Relaxed structures from a DFT study of B on N's site in BN (P63/mmc); at the measured lattice

They can include metastable forms, forms that only their symmetry keeps from distorting, and reference structures, such as a clean host or a free molecule. Many lattices were held, and may come from another functional. Learned potentials proposed many of the starting structures, and made any amorphous part.

A supercell with the defect (85 B and 83 N atoms), relaxed in r2SCAN:
168
Lattice="-8.764 6.5056 -6.661 -8.764 6.5056 6.661 8.764 6.5056 -6.661" pbc="T T T"
N -1.296 13.802 -11.605
B -1.371 12.377 -11.48
B 0.004 11.585 -11.304
B -6.261 9.398 -8.319
B -3.757 9.398 -8.324
B -1.253 9.397 -8.323
B 1.253 9.397 -8.323
B 3.757 9.397 -8.324
N -5.008 10.121 -8.324
N -2.504 10.121 -8.323
N 0 10.12 -8.32
N 2.504 10.121 -8.323
B -5.009 11.566 -8.324
B -2.506 11.566 -8.321
B 0 11.566 -8.316
N -6.26 12.289 -8.324
N -3.756 12.29 -8.322
N -1.252 12.29 -8.318
B -6.26 13.735 -8.318
B -3.757 13.735 -8.321
B -1.253 13.737 -8.32
N -5.008 14.458 -8.318
N -2.504 14.458 -8.321
B -5.008 15.904 -8.314
N -6.26 16.627 -8.304
N -3.717 5.082 -5.01
N -1.237 5.082 -5
N 1.246 5.082 -5
N 3.725 5.083 -5.01
B -4.951 5.814 -4.998
B -2.477 5.809 -5.005
B 0.004 5.809 -4.998
B 2.486 5.809 -5.005
B 4.959 5.814 -4.998
N -4.974 7.262 -5.007
N -2.484 7.254 -5.003
N 0.004 7.254 -4.996
N 2.492 7.255 -5.003
N 4.983 7.262 -5.008
B -8.76 7.973 -4.952
B -6.218 8.006 -5.001
B -3.73 7.982 -5.007
B -1.241 7.979 -4.997
B 1.249 7.98 -4.996
B 3.738 7.982 -5.007
B 6.226 8.006 -5.001
N -8.76 9.416 -4.998
N -6.233 9.44 -5.015
N -3.735 9.425 -5.005
N -1.242 9.424 -4.993
N 1.25 9.424 -4.992
N 3.743 9.425 -5.005
B -10.02 10.137 -5.009
B -7.501 10.137 -5.009
B -2.489 10.148 -4.996
B 0.004 10.147 -4.99
B 2.497 10.149 -4.996
B -4.983 10.15 -5.011
N -10.018 11.576 -5.014
N -7.502 11.576 -5.014
N -4.986 11.587 -5.008
N -2.491 11.592 -4.994
N 0.004 11.592 -4.989
B -8.76 12.289 -5.014
B -6.243 12.292 -5.015
B -3.741 12.314 -5
B -1.244 12.315 -4.99
N -8.76 13.726 -5.012
N -6.237 13.728 -5.015
N -3.742 13.757 -4.999
N -1.244 13.758 -4.99
B -10.029 14.429 -5.002
B -7.491 14.429 -5.002
B -4.996 14.472 -5.002
B -2.493 14.481 -4.995
N -4.996 15.921 -4.991
N -6.187 5.094 -4.943
N 6.194 5.094 -4.943
N -7.46 7.297 -4.945
N -10.035 15.858 -4.944
N -7.485 15.857 -4.943
B -6.248 16.642 -4.948
B -7.385 5.871 -4.82
B -8.76 16.504 -4.818
B -2.503 2.892 -1.658
B 0 2.892 -1.653
N -3.756 3.615 -1.663
N -1.252 3.615 -1.659
N 1.252 3.615 -1.659
B -6.258 5.06 -1.66
B -3.755 5.061 -1.663
B -1.252 5.061 -1.662
B 1.252 5.061 -1.662
N -7.512 5.784 -1.658
N -5.008 5.784 -1.661
N -2.504 5.784 -1.663
N 0 5.784 -1.662
B -7.511 7.231 -1.66
B -5.007 7.23 -1.66
B -2.504 7.229 -1.658
B 0 7.229 -1.656
N -8.764 7.952 -1.661
N -6.26 7.953 -1.66
N -3.756 7.953 -1.657
N -1.252 7.952 -1.652
N 1.252 7.952 -1.652
B -11.268 9.398 -1.663
B -8.764 9.398 -1.666
B -6.26 9.398 -1.663
B -3.756 9.398 -1.653
N -12.52 10.121 -1.659
N -10.016 10.121 -1.668
N -7.512 10.121 -1.668
N -5.008 10.121 -1.659
B -12.52 11.567 -1.66
B -10.016 11.567 -1.67
B -7.512 11.566 -1.67
B -5.007 11.567 -1.66
N -13.772 12.289 -1.653
N -11.268 12.289 -1.667
N -8.764 12.29 -1.671
N -6.26 12.289 -1.667
N -3.756 12.289 -1.653
B -13.772 13.735 -1.657
B -11.268 13.734 -1.666
B -8.764 13.735 -1.667
B -6.259 13.734 -1.666
B -3.756 13.735 -1.656
N -15.024 14.458 -1.653
N -12.52 14.458 -1.664
N -10.016 14.458 -1.665
N -7.512 14.458 -1.665
N -5.008 14.458 -1.664
N -2.504 14.458 -1.653
B -1.252 9.398 -1.642
B 1.252 9.398 -1.642
N -2.504 10.121 -1.643
N 0 10.121 -1.638
B -15.024 11.566 -1.642
B -2.503 11.566 -1.642
B 0 11.566 -1.637
N -1.252 12.289 -1.638
B -1.252 13.734 -1.642
N -2.523 2.934 1.645
B -2.513 5.787 1.647
N -2.519 7.222 1.647
B -3.773 3.645 1.65
N -6.265 5.087 1.668
N -3.77 5.082 1.653
B -7.512 5.809 1.672
B -5.015 5.809 1.661
N -7.511 7.253 1.671
N -5.014 7.252 1.662
B -8.76 7.976 1.67
B -6.263 7.975 1.667
B -3.76 7.967 1.66
N -11.257 9.419 1.663
N -8.76 9.419 1.666
N -6.263 9.419 1.663
N -3.76 9.416 1.671
B -12.504 10.142 1.662
B -10.007 10.143 1.663
B -7.512 10.143 1.663
B -5.016 10.142 1.662
B -2.508 10.137 1.713
N -7.512 5.784 5.023
B -7.512 7.229 5.019
N -8.764 7.952 5.018
